Relaxed structures: F-43m TbNiSb(110) on I-42d CuInS2(110)

3 cells of TbNiSb(110) on 2 of CuInS2(110), with [1-1-2] along [1-10]; the film is strained by +1.5% and +0.5% in the plane and −0.6% along its normal. The learned potential PET-MAD placed the film on the substrate, for up to three pairs of terminations. DFT then relaxed up to 6 Å on each side of the interface, with the rest of the substrate held and the rest of the film rigid, and the same atoms of each slab alone.

The interface (24 Cu, 24 In, 30 Ni, 48 S, 30 Sb and 30 Tb atoms), relaxed in r2SCAN+rVV10:
186
Lattice="4.4591 6.3681 0 -9.0945 6.3681 0 0 0 57.6" pbc="T T F"
S 1.046 3.769 6.85
S -1.272 10.137 6.85
S -1.075 0.843 6.974
S -3.393 7.211 6.974
In -5.427 5.997 7.582
In 1.35 5.997 7.582
Cu -0.854 2.984 7.65
Cu -3.172 9.352 7.65
Cu -4.719 3.312 8.832
Cu 2.058 3.312 8.832
S -2.435 3.916 8.919
S -4.753 10.284 8.919
In -9.027 6.399 8.999
In -2.251 6.399 8.999
S -6.765 7.344 9.139
S 0.012 7.344 9.139
S -5.639 4.064 10.825
S 1.138 4.064 10.825
In -1.183 3.179 10.934
Cu -5.688 6.367 10.934
Cu 1.089 6.367 10.934
In -3.501 9.547 10.934
S -3.504 7.072 11.059
S 3.273 7.072 11.059
S -6.908 7.072 12.771
S -0.131 7.072 12.771
Cu 0 0 12.883
In -4.547 3.184 12.883
In 2.229 3.184 12.883
Cu -2.318 6.368 12.883
S -2.231 4.072 12.996
S -4.549 10.441 12.996
S -1.072 0.888 14.714
S -3.39 7.256 14.714
Cu -1.159 3.184 14.827
In -5.706 6.368 14.827
In 1.071 6.368 14.827
Cu -3.477 9.552 14.827
S 1.028 3.888 14.94
S -1.29 10.256 14.94
S -2.36 3.888 16.658
S -4.678 10.256 16.658
In 0 0 16.77
Cu -4.547 3.184 16.77
Cu 2.23 3.184 16.77
In -2.318 6.368 16.77
S -6.778 7.256 16.883
S -0.001 7.257 16.883
S -5.619 4.072 18.601
S 1.157 4.073 18.601
In -1.159 3.184 18.714
Cu -5.706 6.368 18.714
Cu 1.071 6.368 18.714
In -3.477 9.552 18.714
S -3.519 7.072 18.827
S 3.257 7.072 18.827
S -6.908 7.072 20.545
S -0.131 7.072 20.545
Cu 0 0 20.658
In -4.547 3.184 20.658
In 2.23 3.184 20.658
Cu -2.318 6.368 20.658
S -2.231 4.072 20.77
S -4.549 10.441 20.77
S -1.072 0.888 22.488
S -3.39 7.256 22.488
Cu -1.159 3.184 22.601
In -5.706 6.368 22.601
In 1.071 6.368 22.601
Cu -3.477 9.552 22.601
S 1.028 3.888 22.714
S -1.29 10.256 22.714
S -2.389 3.909 24.387
Cu -6.741 9.453 24.407
S -0.1 7.364 24.532
S -4.594 10.183 24.488
In -4.611 12.652 24.502
Cu -4.587 3.3 24.609
In -2.404 6.383 24.612
S -6.784 7.205 24.718
S 1.299 4.058 26.227
Cu 1.068 6.373 26.194
In -0.993 3.195 26.297
S -5.627 4.177 26.433
S 3.265 7.06 26.544
In -3.398 9.468 26.586
S -3.731 7.015 26.662
Cu -6 6.466 26.866
S -0.427 7.093 27.897
Cu -8.861 6.337 28.129
S -1.92 3.903 28.417
Cu -2.511 6.138 28.41
In -4.473 3.215 28.499
In 1.277 5.13 28.542
S -4.335 10.509 28.67
S -6.973 7.295 28.805
Tb 0.625 2.58 30.443
Tb -6.793 4.898 30.432
Tb -0.707 6.985 30.617
Sb -3.765 5.964 30.747
Ni -5.946 7.544 30.832
Ni -4.52 3.362 30.94
Ni 1.642 5.266 30.942
Sb 2.204 7.878 30.914
Sb -5.494 10.018 31.007
Ni -0.633 2.172 32.936
Sb 0.087 4.794 32.916
Ni -2.167 6.412 32.931
Sb -7.452 6.971 32.891
Sb -1.483 9.116 32.919
Ni -3.741 10.671 32.852
Tb -2.902 3.791 32.972
Tb -4.393 7.974 33.019
Tb 3.141 5.909 33.073
Tb -6.694 4.83 35.139
Tb -0.68 6.95 35.14
Sb -2.152 1.66 35.197
Tb 0.861 2.701 35.156
Ni -4.435 3.241 35.189
Ni 1.56 5.354 35.202
Sb -3.684 5.873 35.195
Ni -5.982 7.47 35.183
Sb -5.232 10.118 35.187
Ni -0.649 2.172 37.382
Tb -2.908 3.763 37.382
Sb 0.085 4.827 37.38
Tb 3.096 5.886 37.382
Ni -2.194 6.418 37.382
Sb -7.464 6.95 37.38
Tb -4.453 8.009 37.382
Sb -1.46 9.072 37.38
Ni -3.739 10.663 37.382
Sb -2.144 1.643 39.6
Tb 0.867 2.702 39.602
Ni -4.423 3.234 39.602
Tb -6.683 4.825 39.602
Ni 1.581 5.356 39.602
Sb -3.69 5.888 39.6
Tb -0.678 6.947 39.602
Ni -5.968 7.479 39.602
Sb -5.235 10.134 39.6
Ni -0.649 2.172 41.822
Tb -2.908 3.763 41.822
Sb 0.085 4.827 41.821
Tb 3.096 5.886 41.822
Ni -2.194 6.418 41.822
Sb -7.464 6.95 41.821
Tb -4.453 8.009 41.822
Sb -1.46 9.072 41.821
Ni -3.739 10.663 41.822
Sb -2.144 1.643 44.041
Tb 0.867 2.702 44.043
Ni -4.423 3.234 44.043
Tb -6.683 4.825 44.043
Ni 1.581 5.356 44.043
Sb -3.69 5.888 44.041
Tb -0.678 6.947 44.043
Ni -5.968 7.479 44.043
Sb -5.235 10.134 44.041
Ni -0.649 2.172 46.263
Tb -2.908 3.763 46.263
Sb 0.085 4.827 46.261
Tb 3.096 5.886 46.263
Ni -2.194 6.418 46.263
Sb -7.464 6.95 46.261
Tb -4.453 8.009 46.263
Sb -1.46 9.072 46.261
Ni -3.739 10.663 46.263
Sb -2.151 1.639 48.495
Tb 0.874 2.707 48.475
Ni -4.402 3.245 48.481
Tb -6.675 4.83 48.475
Ni 1.602 5.368 48.481
Sb -3.696 5.885 48.495
Tb -0.671 6.953 48.475
Ni -5.947 7.491 48.481
Sb -5.241 10.13 48.495
Ni -0.585 2.196 50.514
Ni -2.13 6.442 50.514
Ni -3.675 10.687 50.514
Tb -2.945 3.748 50.699
Tb 3.059 5.871 50.699
Tb -4.49 7.993 50.699
Sb 0.022 4.813 50.761
Sb -7.527 6.936 50.761
Sb -1.523 9.058 50.761

The strained slab of F-43m TbNiSb(110) alone (30 Ni, 30 Sb and 30 Tb atoms), relaxed in r2SCAN+rVV10:
90
Lattice="4.4591 6.3681 0 -9.0945 6.3681 0 0 0 33.6" pbc="T T F"
Sb -2.216 1.609 6.765
Tb 0.818 2.677 6.847
Tb -6.732 4.8 6.847
Sb -3.761 5.855 6.765
Tb -0.728 6.922 6.847
Sb -5.307 10.1 6.765
Ni -4.425 3.225 7.047
Ni 1.58 5.347 7.047
Ni -5.97 7.47 7.047
Ni -0.607 2.172 9.03
Tb -2.93 3.743 9.036
Sb 0.041 4.8 9.024
Tb 3.074 5.865 9.036
Ni -2.152 6.417 9.03
Sb -7.508 6.923 9.024
Tb -4.475 7.988 9.036
Sb -1.504 9.045 9.024
Ni -3.697 10.662 9.03
Tb 0.849 2.685 11.249
Tb -6.7 4.808 11.249
Tb -0.696 6.931 11.249
Sb -2.162 1.622 11.255
Ni -4.461 3.21 11.261
Ni 1.544 5.333 11.261
Sb -3.707 5.867 11.255
Ni -6.006 7.456 11.261
Sb -5.252 10.113 11.255
Ni -0.677 2.149 13.462
Tb -2.936 3.74 13.462
Sb 0.057 4.804 13.46
Tb 3.068 5.863 13.462
Ni -2.222 6.395 13.462
Sb -7.492 6.926 13.46
Tb -4.481 7.986 13.462
Sb -1.488 9.049 13.46
Ni -3.767 10.64 13.462
Sb -2.172 1.62 15.681
Tb 0.839 2.679 15.682
Ni -4.451 3.21 15.682
Tb -6.711 4.802 15.682
Ni 1.553 5.333 15.682
Sb -3.718 5.865 15.681
Tb -0.706 6.924 15.682
Ni -5.996 7.456 15.682
Sb -5.263 10.11 15.681
Ni -0.677 2.149 17.902
Tb -2.936 3.74 17.902
Sb 0.057 4.804 17.901
Tb 3.068 5.863 17.902
Ni -2.222 6.395 17.902
Sb -7.492 6.926 17.901
Tb -4.481 7.986 17.902
Sb -1.488 9.049 17.901
Ni -3.767 10.64 17.902
Sb -2.172 1.62 20.121
Tb 0.839 2.679 20.123
Ni -4.451 3.21 20.123
Tb -6.711 4.802 20.123
Ni 1.553 5.333 20.123
Sb -3.718 5.865 20.121
Tb -0.706 6.924 20.123
Ni -5.996 7.456 20.123
Sb -5.263 10.11 20.121
Ni -0.677 2.149 22.343
Tb -2.936 3.74 22.343
Sb 0.057 4.804 22.342
Tb 3.068 5.863 22.343
Ni -2.222 6.395 22.343
Sb -7.492 6.926 22.342
Tb -4.481 7.986 22.343
Sb -1.488 9.049 22.342
Ni -3.767 10.64 22.343
Sb -2.179 1.616 24.576
Tb 0.846 2.684 24.555
Ni -4.43 3.222 24.561
Tb -6.703 4.807 24.555
Ni 1.574 5.345 24.561
Sb -3.724 5.862 24.576
Tb -0.699 6.93 24.555
Ni -5.975 7.468 24.561
Sb -5.269 10.107 24.576
Ni -0.613 2.173 26.594
Ni -2.158 6.419 26.594
Ni -3.703 10.664 26.594
Tb -2.973 3.725 26.779
Sb -0.006 4.79 26.841
Tb 3.032 5.848 26.779
Sb -7.555 6.912 26.841
Tb -4.518 7.97 26.779
Sb -1.551 9.035 26.841
